Relaxed point defects in NbZrCu2GeSi (I4mm)

Each is one defect in a periodic cell, named by the atoms that it adds and removes. Nearby atoms may have rearranged, and its site needn't be the most stable one. Unless it was free, the lattice is the bulk crystal's, which may come from another functional.

One Zr vacancy (Cu18Ge9Nb9Si9Zr8), relaxed in r2SCAN:
53
Lattice="-5.5393 -5.5393 -6.6349 -5.5393 5.5393 -6.6349 5.5393 5.5393 -6.6349" pbc="T T T"
Zr -3.67 3.67 -15.626
Ge -1.716 1.716 -15.032
Ge -5.539 1.85 -14.979
Ge -1.85 5.539 -14.979
Cu -9.221 0 -13.267
Cu -1.857 0 -13.267
Cu -7.404 1.845 -13.295
Cu -3.674 1.845 -13.295
Cu 0 1.857 -13.267
Cu -5.539 3.712 -13.255
Cu -1.845 3.674 -13.295
Cu -3.712 5.539 -13.255
Cu -1.845 7.404 -13.295
Cu 0 9.221 -13.267
Si -5.539 1.849 -11.696
Si -1.84 1.84 -11.696
Si -1.849 5.539 -11.696
Nb -7.372 0 -11.061
Nb -3.707 0 -11.061
Nb -3.672 3.672 -11.082
Nb 0 3.707 -11.061
Nb 0 7.372 -11.061
Nb 0 0 -11.032
Zr -1.869 -1.869 -8.991
Zr -5.539 -1.848 -9.001
Zr -5.539 1.848 -9.001
Zr -1.869 1.869 -8.991
Zr 1.869 1.869 -8.991
Zr -1.848 5.539 -9.001
Zr 1.848 5.539 -9.001
Ge -3.823 -3.823 -8.397
Ge -3.823 3.823 -8.397
Ge 3.823 3.823 -8.397
Ge -3.69 0 -8.344
Ge 0 0 -8.345
Ge 0 3.69 -8.344
Cu -3.694 -1.865 -6.66
Cu -3.694 1.865 -6.66
Cu -1.865 3.694 -6.66
Cu 1.865 3.694 -6.66
Cu -5.539 0 -6.638
Cu -1.828 0 -6.62
Cu 0 1.828 -6.62
Cu 0 5.539 -6.638
Si -3.7 -3.7 -5.061
Si -3.69 0 -5.061
Si -3.7 3.7 -5.061
Si 0 3.69 -5.061
Si 3.7 3.7 -5.061
Si 0 0 -4.861
Nb -1.868 -1.868 -4.447
Nb -1.868 1.868 -4.447
Nb 1.868 1.868 -4.447

One Nb vacancy (Cu18Ge9Nb8Si9Zr9), relaxed in r2SCAN:
53
Lattice="-5.5393 -5.5393 -6.6349 -5.5393 5.5393 -6.6349 5.5393 5.5393 -6.6349" pbc="T T T"
Zr -3.692 3.692 -15.608
Ge -5.539 1.852 -14.99
Ge -1.852 5.539 -14.99
Ge -1.843 1.843 -14.949
Cu -5.539 0 -13.264
Cu -7.383 1.857 -13.254
Cu -3.696 1.857 -13.254
Cu -5.539 3.697 -13.251
Cu -1.857 3.696 -13.254
Cu -3.697 5.539 -13.251
Cu 0 5.539 -13.264
Cu -1.857 7.383 -13.254
Cu -9.219 0 -13.239
Cu -1.859 0 -13.239
Cu 0 1.859 -13.239
Cu 0 9.219 -13.239
Si -1.823 1.823 -11.659
Si -5.539 1.855 -11.683
Si -1.855 5.539 -11.683
Nb -7.385 0 -11.064
Nb -3.694 0 -11.064
Nb 0 3.694 -11.064
Nb 0 7.385 -11.064
Nb -3.7 3.7 -11.047
Zr -5.539 -1.844 -8.99
Zr -1.847 -1.847 -8.973
Zr -5.539 1.844 -8.99
Zr -1.847 1.847 -8.973
Zr 1.847 1.847 -8.973
Zr -1.844 5.539 -8.99
Zr 1.844 5.539 -8.99
Ge -3.688 0 -8.355
Ge 0 0 -8.367
Ge 0 3.688 -8.355
Ge -3.696 -3.696 -8.314
Ge -3.696 3.696 -8.314
Ge 3.696 3.696 -8.314
Cu -3.683 -1.843 -6.619
Cu -1.842 0 -6.616
Cu -3.683 1.843 -6.619
Cu 0 1.842 -6.616
Cu -1.843 3.683 -6.619
Cu 1.843 3.683 -6.619
Si -3.716 -3.716 -5.024
Si -3.685 0 -5.048
Si 0 0 -5.045
Si -3.716 3.716 -5.024
Si 0 3.685 -5.048
Si 3.716 3.716 -5.024
Nb -1.839 -1.839 -4.412
Nb -1.839 1.839 -4.412
Nb 1.839 1.839 -4.412
Zr 0 0 -2.358

One Cu vacancy (Cu17Ge9Nb9Si9Zr9), relaxed in r2SCAN:
53
Lattice="-5.5393 -5.5393 -6.6349 -5.5393 5.5393 -6.6349 5.5393 5.5393 -6.6349" pbc="T T T"
Zr -7.395 3.682 -15.626
Zr -3.684 3.682 -15.626
Zr -3.69 7.386 -15.635
Ge -5.539 1.846 -14.98
Ge -5.539 5.536 -14.989
Ge -1.849 5.541 -14.981
Ge -1.8 1.846 -14.937
Cu -9.228 0.004 -13.267
Cu -5.539 0 -13.268
Cu -1.851 0.004 -13.267
Cu -7.396 1.846 -13.264
Cu -3.682 1.846 -13.264
Cu -5.539 3.692 -13.268
Cu -1.851 3.689 -13.267
Cu -3.696 5.543 -13.267
Cu 0 5.506 -13.268
Cu -1.838 7.386 -13.266
Cu 0 9.265 -13.268
Si -5.539 1.846 -11.685
Si -1.796 1.846 -11.725
Si -1.846 5.537 -11.688
Nb -7.391 0.005 -11.062
Nb -3.687 0.005 -11.062
Nb 0 0.004 -11.063
Nb -3.687 3.688 -11.062
Nb 0 3.689 -11.063
Nb -3.685 7.386 -11.06
Nb 0 7.386 -11.066
Zr -5.539 -1.847 -8.986
Zr -5.539 1.846 -8.991
Zr -1.849 1.846 -9.001
Zr -1.856 5.55 -8.991
Zr 1.856 5.55 -8.991
Ge 0 3.696 -8.354
Ge -3.739 -3.693 -8.302
Ge -3.69 0.002 -8.346
Ge -3.69 3.691 -8.346
Ge 3.69 3.691 -8.346
Cu -3.689 -1.851 -6.632
Cu -1.843 0.004 -6.633
Cu -3.701 1.846 -6.632
Cu 0 1.846 -6.631
Cu -1.843 3.689 -6.633
Cu 1.843 3.689 -6.633
Si -3.743 -3.693 -5.09
Si -3.693 -0.002 -5.053
Si -3.693 3.695 -5.053
Si 3.693 3.695 -5.053
Si 0 0 -5.045
Si 0 3.693 -5.045
Nb -1.852 -1.851 -4.427
Nb -1.855 1.846 -4.425
Zr 0 0.001 -2.351

One Ge vacancy (Cu18Ge8Nb9Si9Zr9), relaxed in r2SCAN:
53
Lattice="-5.5393 -5.5393 -6.6349 -5.5393 5.5393 -6.6349 5.5393 5.5393 -6.6349" pbc="T T T"
Zr -3.776 3.776 -15.632
Ge -5.539 1.879 -14.973
Ge -1.883 1.883 -14.999
Ge -1.879 5.539 -14.973
Cu -5.539 0 -13.264
Cu -7.38 1.851 -13.264
Cu -3.698 1.851 -13.264
Cu -5.539 3.736 -13.275
Cu -1.851 3.698 -13.264
Cu -3.736 5.539 -13.275
Cu 0 5.539 -13.264
Cu -1.851 7.38 -13.264
Si -1.846 1.846 -11.7
Si -5.539 1.856 -11.677
Si -1.856 5.539 -11.677
Nb -7.388 0 -11.058
Nb -3.69 0 -11.058
Nb 0 0 -11.128
Nb -3.689 3.689 -11.055
Nb 0 3.69 -11.058
Nb 0 7.388 -11.058
Zr -5.539 -1.833 -8.985
Zr -1.763 -1.763 -8.997
Zr -5.539 1.833 -8.985
Zr -1.763 1.763 -8.997
Zr 1.763 1.763 -8.997
Zr -1.833 5.539 -8.985
Zr 1.833 5.539 -8.985
Ge -3.657 -3.657 -8.365
Ge -3.657 3.657 -8.365
Ge 3.657 3.657 -8.365
Ge -3.661 0 -8.338
Ge 0 3.661 -8.338
Cu -5.539 -3.681 -6.659
Cu -5.539 3.681 -6.659
Cu -3.681 5.539 -6.659
Cu 3.681 5.539 -6.659
Cu -3.688 -1.841 -6.629
Cu -1.803 0 -6.64
Cu -3.688 1.841 -6.629
Cu 0 1.803 -6.64
Cu -1.841 3.688 -6.629
Cu 1.841 3.688 -6.629
Si -3.693 -3.693 -5.066
Si 0 0 -5.07
Si -3.693 3.693 -5.066
Si 3.693 3.693 -5.066
Si -3.683 0 -5.043
Si 0 3.683 -5.043
Nb -1.85 -1.85 -4.42
Nb -1.85 1.85 -4.42
Nb 1.85 1.85 -4.42
Zr 0 0 -2.349

One Si vacancy (Cu18Ge9Nb9Si8Zr9), relaxed in r2SCAN:
53
Lattice="-5.5393 -5.5393 -6.6349 -5.5393 5.5393 -6.6349 5.5393 5.5393 -6.6349" pbc="T T T"
Zr -3.695 3.695 -15.608
Ge -1.815 1.815 -15
Ge -5.539 1.85 -14.976
Ge -1.85 5.539 -14.976
Cu -5.539 0 -13.257
Cu -7.4 1.83 -13.284
Cu -3.678 1.83 -13.284
Cu -1.83 3.678 -13.284
Cu 0 5.539 -13.257
Cu -1.83 7.4 -13.284
Cu -5.539 3.73 -13.169
Cu -3.73 5.539 -13.169
Si -1.833 1.833 -11.669
Si -5.539 1.88 -11.683
Si -1.88 5.539 -11.683
Nb -7.372 0 -11.067
Nb -3.706 0 -11.067
Nb -3.613 3.613 -11.053
Nb 0 3.706 -11.067
Nb 0 7.372 -11.067
Nb 0 0 -11.003
Zr -5.539 -1.835 -9.007
Zr -1.844 -1.844 -8.973
Zr -5.539 1.835 -9.007
Zr -1.844 1.844 -8.973
Zr 1.844 1.844 -8.973
Zr -1.835 5.539 -9.007
Zr 1.835 5.539 -9.007
Ge -3.725 -3.725 -8.365
Ge -3.725 3.725 -8.365
Ge 3.725 3.725 -8.365
Ge -3.689 0 -8.341
Ge 0 3.689 -8.341
Ge 0 0 -8.247
Cu -5.539 -3.712 -6.647
Cu -3.709 -1.861 -6.649
Cu -3.709 1.861 -6.649
Cu -5.539 3.712 -6.647
Cu -1.861 3.709 -6.649
Cu 1.861 3.709 -6.649
Cu -3.712 5.539 -6.647
Cu 3.712 5.539 -6.647
Cu -1.809 0 -6.534
Cu 0 1.809 -6.534
Si -3.707 -3.707 -5.034
Si -3.66 0 -5.048
Si -3.707 3.707 -5.034
Si 0 3.66 -5.048
Si 3.707 3.707 -5.034
Nb -1.926 -1.926 -4.418
Nb -1.926 1.926 -4.418
Nb 1.926 1.926 -4.418
Zr 0 0 -2.738
